Relaxed structures from a DFT study of the aqueous equilibrium C6H9N3O2 ⇌ C6H8N3O2⁻ + H⁺; ligand, in any protonation state: L-histidinate

They can include metastable forms and fragments. Learned potentials proposed many of the starting structures.

A dissolved species (6 C, 9 H, 3 N and 2 O atoms, singlet), relaxed in B3LYP-D4 in a continuum of water:
20
pbc="F F F"
N -1.864 -0.999 0.247
C -0.974 -1.022 -0.957
C -0.449 0.396 -1.228
C 0.394 0.912 -0.101
C 1.676 1.411 -0.116
N 1.974 1.704 1.197
C 0.901 1.376 1.955
N -0.076 0.896 1.203
C 0.15 -2.068 -0.751
O 0.086 -2.79 0.277
O 1.023 -2.117 -1.651
H -2.794 -0.623 0.025
H -1.965 -1.947 0.633
H -1.585 -1.361 -1.806
H 0.132 0.381 -2.158
H -1.316 1.058 -1.398
H 2.383 1.577 -0.925
H 0.881 1.505 3.037
H 2.848 2.099 1.54
H -1.424 -0.386 0.976

A dissolved species (6 C, 9 H, 3 N and 2 O atoms, singlet), relaxed in B3LYP-D4 in a continuum of water:
20
pbc="F F F"
N -0.177 -1.154 -1.583
C -0.846 -1.23 -0.247
C -0.999 0.189 0.323
C 0.317 0.876 0.531
C 0.799 1.525 1.646
N 2.058 1.968 1.301
C 2.304 1.582 0.026
N 1.271 0.922 -0.472
C -2.206 -1.954 -0.368
O -2.667 -2.129 -1.525
O -2.743 -2.29 0.716
H 0.185 -2.067 -1.882
H -0.85 -0.845 -2.298
H -0.186 -1.821 0.404
H -1.532 0.118 1.28
H -1.638 0.774 -0.362
H 0.368 1.703 2.627
H 3.238 1.804 -0.488
H 2.694 2.492 1.898
H 0.61 -0.461 -1.527

A dissolved species (6 C, 9 H, 3 N and 2 O atoms, singlet), relaxed in B3LYP-D4 in a continuum of water:
20
pbc="F F F"
N -1.061 -0.986 1.559
C 0.369 -0.541 1.574
C 1.021 -0.877 0.226
C 0.374 -0.152 -0.915
C 0.933 0.665 -1.871
N -0.119 1.091 -2.654
C -1.257 0.548 -2.16
N -0.997 -0.213 -1.109
C 0.435 0.963 1.942
O -0.636 1.516 2.3
O 1.57 1.494 1.873
H -1.477 -0.742 0.627
H -1.591 -0.495 2.291
H 0.872 -1.096 2.379
H 2.086 -0.62 0.28
H 0.959 -1.969 0.076
H 1.959 0.971 -2.058
H -2.238 0.734 -2.596
H -1.147 -2 1.698
H -0.055 1.708 -3.461

A dissolved species (6 C, 9 H, 3 N and 2 O atoms, singlet), relaxed in B3LYP-D4 in a continuum of water:
20
pbc="F F F"
N 1.949 -0.024 -0.213
C 1.032 1.096 0.164
C -0.184 0.526 0.913
C -0.975 -0.442 0.086
C -2.325 -0.467 -0.182
N -2.52 -1.561 -0.997
C -1.318 -2.151 -1.205
N -0.361 -1.502 -0.562
C 1.791 2.14 1.015
O 2.899 1.793 1.499
O 1.214 3.244 1.168
H 2.609 0.256 -0.949
H 2.508 -0.309 0.603
H 0.703 1.568 -0.772
H -0.826 1.365 1.212
H 0.172 0.04 1.84
H -3.141 0.18 0.129
H -1.194 -3.038 -1.824
H -3.41 -1.874 -1.379
H 1.376 -0.838 -0.545

A dissolved species with 12 outer waters (6 C, 33 H, 3 N and 14 O atoms, singlet), relaxed in B3LYP-D4 in a continuum of water:
56
pbc="F F F"
N -1.922 -0.513 -0.946
C -0.871 -0.535 -1.999
C -0.564 0.883 -2.517
C 0.009 1.798 -1.482
C 1.332 2.059 -1.196
N 1.327 2.921 -0.126
C 0.039 3.152 0.214
N -0.786 2.492 -0.588
C 0.391 -1.244 -1.476
O 0.4 -1.632 -0.282
O 1.345 -1.366 -2.29
H -2.69 0.128 -1.198
H -2.334 -1.465 -0.791
H -1.267 -1.13 -2.835
H 0.14 0.779 -3.352
H -1.493 1.309 -2.926
H 2.253 1.71 -1.655
H -0.252 3.802 1.037
H 2.174 3.272 0.348
H -1.575 -0.203 -0.015
O 1.078 0.004 1.814
H 0.154 0.266 2.022
H 0.949 -0.562 1.02
O -1.645 0.072 1.904
H -2.468 0.602 2.022
H -1.868 -0.853 2.148
O 3.74 0.621 1.205
H 3.769 0.138 0.345
H 2.81 0.519 1.501
O 3.809 -0.793 -1.198
H 2.931 -1.06 -1.567
H 4.287 -1.626 -1.071
O -3.968 1.563 1.945
H -3.925 2.385 2.456
H -3.865 1.838 0.997
O 0.46 -3.548 1.757
H 1.026 -3.091 2.423
H 0.544 -2.991 0.955
O -3.447 2.069 -0.667
H -2.471 2.334 -0.636
H -3.898 2.759 -1.174
O -2.051 -2.669 2.269
H -1.136 -3.051 2.175
H -2.44 -3.089 3.05
O 3.89 3.338 1.084
H 3.941 2.347 1.096
H 4.569 3.62 0.452
O 1.875 -1.955 3.546
H 1.636 -1.179 2.978
H 2.84 -2.019 3.492
O 1.109 -1.318 -5.019
H 1.154 -1.282 -4.032
H 0.626 -0.516 -5.269
O -2.975 -3.037 -0.29
H -3.943 -3.076 -0.327
H -2.753 -2.978 0.671

A dissolved species with 12 outer waters (6 C, 33 H, 3 N and 14 O atoms, singlet), relaxed in B3LYP-D4 in a continuum of water:
56
pbc="F F F"
N -2.817 -0.16 0.729
C -2.277 0.181 -0.616
C -1.732 1.624 -0.618
C -0.555 1.78 0.293
C 0.779 1.591 0.007
N 1.445 1.712 1.202
C 0.529 1.962 2.164
N -0.694 2.008 1.651
C -1.19 -0.824 -1.042
O -0.811 -1.684 -0.201
O -0.748 -0.694 -2.212
H -3.627 0.459 0.974
H -3.123 -1.15 0.782
H -3.114 0.105 -1.324
H -1.45 1.868 -1.651
H -2.543 2.307 -0.327
H 1.293 1.37 -0.923
H 0.79 2.109 3.211
H 2.464 1.573 1.316
H -2.102 -0.031 1.458
O -2.942 2.978 2.833
H -2.096 2.625 2.41
H -2.906 3.939 2.712
O 3.91 1.221 -1.733
H 4.702 1.017 -2.252
H 3.243 0.536 -1.999
O 4.179 0.955 0.991
H 4.028 -0.006 1.173
H 4.148 1.037 0.006
O 2.126 -0.733 -2.38
H 1.166 -0.554 -2.445
H 2.161 -1.376 -1.633
O -0.255 -3.123 -3.435
H -0.378 -2.245 -2.996
H 0.056 -2.914 -4.329
O -3.014 -3.098 0.758
H -2.111 -2.839 0.476
H -2.906 -3.456 1.652
O 1.546 -4.632 -2.027
H 0.881 -4.134 -2.567
H 1.072 -5.411 -1.698
O 3.691 -1.715 1.486
H 3.358 -1.86 2.384
H 2.974 -2.042 0.887
O 1.789 -2.52 -0.283
H 0.84 -2.243 -0.225
H 1.772 -3.359 -0.803
O -4.806 1.693 1.409
H -4.19 2.241 1.972
H -5.538 1.426 1.986
O -5.344 2.406 -1.214
H -5.937 3.171 -1.212
H -5.186 2.209 -0.263
O 6.522 1.882 2.07
H 5.698 1.518 1.661
H 7.23 1.3 1.757

A dissolved species with 12 outer waters (6 C, 33 H, 3 N and 14 O atoms, singlet), relaxed in B3LYP-D4 in a continuum of water:
56
pbc="F F F"
N -2.534 -0.861 -0.324
C -1.779 -1.13 -1.574
C -1.534 0.182 -2.35
C -0.667 1.146 -1.599
C 0.709 1.232 -1.576
N 1.015 2.205 -0.656
C -0.147 2.67 -0.146
N -1.187 2.052 -0.692
C -0.451 -1.848 -1.287
O -0.021 -1.884 -0.106
O 0.136 -2.333 -2.291
H -3.49 -0.489 -0.547
H -2.644 -1.715 0.275
H -2.402 -1.797 -2.186
H -1.066 -0.085 -3.306
H -2.508 0.641 -2.574
H 1.475 0.686 -2.121
H -0.193 3.455 0.608
H 1.969 2.459 -0.346
H -2.066 -0.15 0.253
O 2.85 -2.04 -2.565
H 1.875 -2.195 -2.507
H 3.194 -2.791 -3.071
O 2.892 0.007 1.643
H 2.955 -0.836 1.126
H 1.927 0.093 1.822
O 3.668 2.313 0.309
H 3.971 2.872 1.059
H 3.449 1.453 0.74
O 4.513 0.961 3.622
H 4.094 0.809 4.482
H 3.914 0.532 2.961
O 2.698 -2.318 0.223
H 2.98 -2.242 -0.715
H 1.715 -2.258 0.15
O -0.913 -2.534 -4.814
H -0.571 -2.418 -3.893
H -1.302 -1.676 -5.036
O -4.991 0.347 -0.957
H -5.703 0.196 -0.317
H -4.654 1.262 -0.762
O 4.596 3.543 2.668
H 3.932 4.082 3.123
H 4.558 2.66 3.114
O -1.518 -1.666 3.521
H -0.948 -1.033 3.021
H -2.117 -1.11 4.041
O -3.813 2.748 -0.502
H -3.961 3.095 0.39
H -2.836 2.5 -0.533
O -2.782 -3.006 1.479
H -2.379 -2.562 2.268
H -3.699 -3.19 1.733
O 0.107 -0.092 1.921
H 0.014 -0.681 1.13
H -0.332 0.736 1.672

A dissolved species (6 C, 8 H, 3 N and 2 O atoms, charge -1, singlet), relaxed in B3LYP-D4 in a continuum of water:
19
pbc="F F F"
N -0.028 -1.476 -1.227
C -0.977 -0.952 -0.242
C -0.784 0.572 -0.087
C 0.539 0.955 0.495
C 0.902 1.878 1.455
N 2.272 1.867 1.638
C 2.733 0.948 0.806
N 1.725 0.379 0.095
C -2.47 -1.241 -0.546
O -2.803 -1.487 -1.737
O -3.266 -1.185 0.434
H -0.082 -2.495 -1.255
H -0.299 -1.156 -2.16
H -0.756 -1.426 0.728
H -0.912 1.034 -1.084
H -1.573 0.985 0.557
H 0.249 2.545 2.016
H 3.776 0.655 0.683
H 1.754 -0.4 -0.568

A dissolved species (6 C, 8 H, 3 N and 2 O atoms, charge -1, singlet), relaxed in B3LYP-D4 in a continuum of water:
19
pbc="F F F"
N 0.018 -1.935 1.397
C -0.901 -0.802 1.345
C -0.114 0.529 1.274
C 0.592 0.742 -0.029
C 0.212 1.556 -1.076
N 1.149 1.356 -2.066
C 2.047 0.449 -1.604
N 1.744 0.056 -0.378
C -1.951 -0.837 0.202
O -1.781 -1.638 -0.757
O -2.92 -0.031 0.308
H -0.504 -2.81 1.335
H 0.642 -1.915 0.588
H -1.477 -0.786 2.286
H -0.815 1.359 1.44
H 0.612 0.537 2.103
H -0.624 2.241 -1.196
H 2.899 0.117 -2.196
H 1.172 1.812 -2.975

A dissolved species (6 C, 8 H, 3 N and 2 O atoms, charge -1, singlet), relaxed in B3LYP-D4 in a continuum of water:
19
pbc="F F F"
N -0.085 1.785 -1.083
C -0.883 0.57 -1.227
C -1.021 -0.257 0.084
C 0.297 -0.711 0.624
C 1.018 -0.188 1.678
N 2.184 -0.92 1.734
C 2.139 -1.839 0.736
N 1.017 -1.742 0.045
C -2.3 0.891 -1.743
O -2.874 0.001 -2.433
O -2.818 1.992 -1.409
H -0.571 2.439 -0.465
H 0.801 1.561 -0.627
H -0.4 -0.075 -1.977
H -1.659 -1.133 -0.117
H -1.531 0.363 0.838
H 0.802 0.618 2.375
H 2.944 -2.554 0.564
H 2.94 -0.799 2.404

A dissolved species (6 C, 8 H, 3 N and 2 O atoms, charge -1, singlet), relaxed in B3LYP-D4 in a continuum of water:
19
pbc="F F F"
N 0.439 -2.11 0.139
C -0.316 -1.407 -0.896
C -1.174 -0.212 -0.386
C -0.477 0.753 0.523
C -0.883 1.341 1.704
N 0.094 2.192 2.182
C 1.085 2.114 1.308
N 0.781 1.268 0.29
C 0.611 -0.942 -2.043
O 1.745 -0.469 -1.735
O 0.16 -1.022 -3.215
H 1.157 -1.501 0.534
H -0.183 -2.365 0.908
H -1.024 -2.12 -1.343
H -2.036 -0.615 0.167
H -1.588 0.316 -1.264
H -1.829 1.196 2.224
H 2.037 2.64 1.366
H 1.4 0.941 -0.462

A dissolved species with 12 outer waters (6 C, 32 H, 3 N and 14 O atoms, charge -1, singlet), relaxed in B3LYP-D4 in a continuum of water:
55
pbc="F F F"
N 0.723 0.608 0.784
C -0.021 -0.609 0.46
C -0.153 -1.612 1.632
C 1.179 -2.071 2.135
C 1.734 -1.911 3.386
N 2.981 -2.494 3.33
C 3.149 -2.973 2.076
N 2.083 -2.737 1.325
C -1.413 -0.279 -0.091
O -1.973 -1.167 -0.797
O -1.938 0.83 0.206
H 0.19 1.193 1.43
H 1.595 0.364 1.258
H 0.521 -1.12 -0.348
H -0.738 -2.477 1.279
H -0.713 -1.145 2.456
H 1.35 -1.446 4.291
H 4.058 -3.481 1.754
H 3.663 -2.558 4.102
O 3.397 -0.338 -2.043
H 4.107 -0.109 -1.425
H 2.709 0.364 -1.914
O 4.845 -2.644 5.512
H 5.69 -2.205 5.328
H 5.092 -3.554 5.743
O -4.14 1.817 -1.05
H -3.374 1.42 -0.558
H -4.016 2.79 -0.954
O 0.714 4.104 -1.418
H 0.299 4.424 -2.234
H 0.989 3.17 -1.616
O -3.056 0.114 -3.004
H -3.51 0.86 -2.558
H -2.771 -0.439 -2.239
O -0.279 0.237 -3.514
H -1.246 0.376 -3.401
H -0.167 -0.715 -3.278
O 2.21 -2.806 -1.44
H 2.131 -2.817 -0.444
H 2.655 -1.951 -1.642
O -1.233 3.514 0.472
H -1.376 2.544 0.393
H -0.534 3.728 -0.19
O -0.261 -2.414 -2.609
H 0.605 -2.584 -2.16
H -0.863 -2.097 -1.897
O 1.378 1.494 -1.704
H 1.108 1.232 -0.764
H 0.718 1.07 -2.308
O -3.548 4.494 -0.571
H -2.674 4.211 -0.19
H -3.324 4.99 -1.372
O -6.507 0.843 -0.086
H -5.643 1.208 -0.403
H -6.398 0.755 0.872

A dissolved species with 12 outer waters (6 C, 32 H, 3 N and 14 O atoms, charge -1, singlet), relaxed in B3LYP-D4 in a continuum of water:
55
pbc="F F F"
N 0.113 0.343 1.646
C -0.013 -0.647 0.576
C -0.744 -1.948 1.002
C -0.085 -2.626 2.159
C -0.539 -2.761 3.453
N 0.453 -3.434 4.132
C 1.461 -3.678 3.26
N 1.169 -3.203 2.06
C -0.723 -0.068 -0.653
O -0.55 -0.655 -1.752
O -1.478 0.94 -0.508
H -0.81 0.617 1.99
H 0.6 -0.077 2.44
H 1.001 -0.92 0.251
H -0.773 -2.629 0.137
H -1.784 -1.704 1.27
H -1.463 -2.448 3.932
H 2.374 -4.2 3.541
H 0.436 -3.703 5.113
O 1.347 -2.533 -2.321
H 0.662 -1.888 -2.021
H 1.879 -2.753 -1.515
O -5.199 2.278 -0.588
H -4.555 2.085 -1.315
H -5.416 3.217 -0.689
O 2.771 0.994 -1.265
H 3.276 1.594 -1.832
H 2.336 1.579 -0.586
O 1.552 2.455 0.652
H 0.872 2.991 0.187
H 1.018 1.708 1.069
O 4.337 -0.795 0.06
H 4.426 -0.461 0.965
H 3.786 -0.116 -0.41
O -0.639 3.632 -0.673
H -0.952 2.706 -0.735
H -1.154 3.999 0.082
O -3.248 1.885 1.381
H -2.564 1.483 0.797
H -4.008 2.033 0.771
O -3.286 1.571 -2.427
H -2.928 2.311 -2.938
H -2.563 1.324 -1.791
O 2.573 -0.946 -4.154
H 2.191 -1.579 -3.489
H 2.629 -1.452 -4.978
O 2.857 -3.146 -0.117
H 3.394 -2.329 0
H 2.245 -3.173 0.674
O -2.119 4.366 1.581
H -2.812 5.029 1.438
H -2.592 3.493 1.572
O 0.27 0.72 -4.034
H -0.127 0.307 -3.236
H 1.096 0.207 -4.164

A dissolved species with 12 outer waters (6 C, 32 H, 3 N and 14 O atoms, charge -1, singlet), relaxed in B3LYP-D4 in a continuum of water:
55
pbc="F F F"
N 1.476 0.636 0.232
C 0.698 -0.582 0.464
C 1.002 -1.267 1.822
C 2.408 -1.765 1.897
C 3.472 -1.268 2.617
N 4.55 -2.065 2.295
C 4.128 -2.997 1.408
N 2.841 -2.843 1.144
C -0.805 -0.304 0.368
O -1.544 -1.242 -0.056
O -1.239 0.819 0.743
H 1.351 1.288 1.009
H 2.471 0.402 0.218
H 0.943 -1.293 -0.336
H 0.305 -2.108 1.959
H 0.821 -0.544 2.633
H 3.548 -0.439 3.315
H 4.785 -3.759 0.991
H 5.495 -1.975 2.66
O 0.836 1.959 -2.092
H 1.036 1.435 -1.255
H -0.095 1.761 -2.334
O -4.073 -0.941 -1.118
H -3.204 -1.066 -0.665
H -3.83 -0.929 -2.071
O 1.17 -4.266 -0.451
H 1.836 -3.77 0.125
H 1.579 -5.117 -0.665
O -3.087 -0.708 -3.75
H -2.628 0.143 -3.547
H -3.746 -0.482 -4.423
O -3.173 4.128 0.936
H -3.438 3.364 0.386
H -2.234 3.934 1.15
O -3.357 1.742 -0.627
H -2.616 1.403 -0.058
H -3.877 0.927 -0.802
O -0.47 3.357 1.375
H -0.064 3.751 0.564
H -0.658 2.419 1.133
O -1.855 1.624 -2.899
H -2.03 2.385 -3.473
H -2.422 1.765 -2.096
O 1.672 2.92 3.072
H 2.464 3.037 2.527
H 0.919 3.106 2.46
O 0.613 4.391 -0.94
H 0.744 3.527 -1.419
H 1.505 4.751 -0.818
O -1.315 -3.93 0.83
H -1.425 -2.991 0.573
H -0.454 -4.169 0.422
O -0.399 -2.704 -2.214
H 0.211 -3.275 -1.7
H -0.842 -2.174 -1.518

A dissolved species with 12 outer waters (6 C, 32 H, 3 N and 14 O atoms, charge -1, singlet), relaxed in B3LYP-D4 in a continuum of water:
55
pbc="F F F"
N -1.614 -1.929 0.525
C -2.184 -1.058 -0.5
C -2.666 0.318 0.05
C -1.56 1.179 0.565
C -0.859 1.154 1.753
N 0.15 2.097 1.723
C 0.057 2.691 0.538
N -0.953 2.166 -0.187
C -1.197 -0.839 -1.656
O 0.038 -0.951 -1.426
O -1.685 -0.51 -2.775
H -0.797 -1.487 0.951
H -2.296 -2.061 1.275
H -3.069 -1.559 -0.919
H -3.376 0.108 0.864
H -3.218 0.849 -0.738
H -1.024 0.515 2.618
H 0.697 3.493 0.174
H -1.233 2.491 -1.13
O 2.035 0.406 -2.75
H 1.347 -0.119 -2.275
H 2.511 0.91 -2.051
O 1.968 -1.736 0.357
H 2.23 -0.935 0.863
H 1.211 -1.459 -0.208
O -0.747 -4.413 -0.27
H -1.088 -3.5 -0.017
H 0.114 -4.473 0.199
O -0.17 1.311 -4.158
H 0.712 1.17 -3.743
H -0.712 0.589 -3.75
O 1.701 -4.309 1.136
H 1.824 -3.342 0.947
H 1.51 -4.359 2.085
O 3.785 1.579 3.919
H 3.788 0.961 4.665
H 2.963 2.123 4.036
O 2.66 0.661 1.574
H 1.815 1.147 1.695
H 3.171 0.866 2.393
O -3.741 1.284 -3.302
H -3.122 0.553 -3.077
H -3.185 2.076 -3.165
O -2.49 -6.233 0.765
H -2.425 -6.155 1.728
H -1.842 -5.566 0.415
O 1.446 2.989 3.994
H 0.981 2.702 3.154
H 1.55 3.949 3.913
O -1.621 3.124 -2.79
H -1.434 4.048 -3.009
H -1.01 2.574 -3.352
O 3.436 1.821 -0.79
H 4.386 1.681 -0.919
H 3.233 1.406 0.085

A dissolved species with 12 outer waters (6 C, 32 H, 3 N and 14 O atoms, charge -1, singlet), relaxed in B3LYP-D4 in a continuum of water:
55
pbc="F F F"
N -1.695 -1.496 0.405
C -1.821 -0.395 -0.549
C -2.447 0.893 0.062
C -1.6 1.524 1.118
C -1.457 1.26 2.464
N -0.461 2.055 2.997
C -0.011 2.794 1.989
N -0.666 2.505 0.845
C -0.473 -0.063 -1.2
O 0.589 -0.347 -0.588
O -0.514 0.528 -2.323
H -1.14 -1.209 1.215
H -2.62 -1.738 0.765
H -2.491 -0.725 -1.357
H -3.418 0.608 0.493
H -2.646 1.613 -0.745
H -2.012 0.547 3.071
H 0.781 3.54 2.048
H -0.502 2.926 -0.088
O 2.31 3.568 -2.575
H 2.488 4.163 -3.319
H 2.259 2.66 -2.976
O 1.734 0.19 3.648
H 1.628 -0.49 2.94
H 1.041 0.856 3.459
O 1.901 1.064 -3.551
H 2.477 0.395 -3.127
H 1.024 0.888 -3.128
O 2.818 -1.053 -1.932
H 2.06 -0.732 -1.376
H 3.565 -1.164 -1.324
O -0.258 2.274 5.795
H 0.161 1.426 6.05
H -0.304 2.228 4.805
O -2.505 -3.27 -3.076
H -1.941 -2.64 -3.576
H -1.944 -3.501 -2.304
O 1.064 -0.241 6.251
H 0.421 -0.963 6.32
H 1.322 -0.216 5.295
O 1.497 -1.657 1.613
H 1.081 -1.214 0.833
H 0.911 -2.398 1.822
O -0.699 -3.625 -0.937
H -1.039 -2.855 -0.367
H -0.683 -4.402 -0.36
O 1.211 -3.137 -2.896
H 0.606 -3.327 -2.143
H 1.863 -2.492 -2.545
O -0.603 -1.554 -4.279
H -0.645 -0.765 -3.702
H 0.103 -2.105 -3.863
O -0.378 3.335 -1.861
H -0.497 2.401 -2.134
H 0.558 3.53 -2.099

A dissolved species with 12 outer waters (6 C, 32 H, 3 N and 14 O atoms, charge -1, singlet), relaxed in B3LYP-D4 in a continuum of water:
55
pbc="F F F"
N -1.806 -1.503 0.598
C -1.96 -0.902 -0.726
C -2.597 0.519 -0.702
C -1.733 1.559 -0.071
C -1.491 1.876 1.249
N -0.533 2.869 1.325
C -0.204 3.153 0.07
N -0.898 2.386 -0.797
C -0.617 -0.863 -1.464
O 0.444 -0.785 -0.791
O -0.646 -0.869 -2.73
H -1.194 -0.928 1.182
H -2.713 -1.532 1.067
H -2.636 -1.543 -1.312
H -3.542 0.438 -0.144
H -2.851 0.817 -1.729
H -1.949 1.449 2.139
H 0.523 3.9 -0.246
H -0.833 2.433 -1.833
O 1.02 -4.346 -1.649
H 1.672 -3.598 -1.659
H 1.553 -5.143 -1.516
O 3.918 -1.961 0.824
H 3.117 -1.517 1.205
H 4.608 -1.28 0.826
O -0.703 2.509 -3.639
H -1.421 1.899 -3.922
H 0.108 1.965 -3.764
O 2.643 -2.141 -1.665
H 1.88 -1.551 -1.445
H 3.187 -2.126 -0.845
O 1.572 -0.879 1.698
H 1.621 0.028 2.089
H 1.066 -0.794 0.856
O -0.72 -4.045 0.549
H -0.122 -4.111 -0.229
H -1.12 -3.125 0.515
O -2.5 0.415 -4.249
H -1.902 -0.15 -3.696
H -2.384 0.094 -5.155
O 1.361 0.63 -3.793
H 1.561 0.312 -4.686
H 0.707 -0.021 -3.428
O 0.857 -3.375 2.747
H 1.111 -2.465 2.479
H 0.314 -3.691 1.987
O -0.319 4.326 3.657
H -0.396 3.828 2.791
H -1.226 4.581 3.885
O 0.989 2.511 5.225
H 0.437 3.187 4.755
H 0.352 1.917 5.651
O 1.772 1.666 2.679
H 1.051 2.138 2.21
H 1.575 1.839 3.628
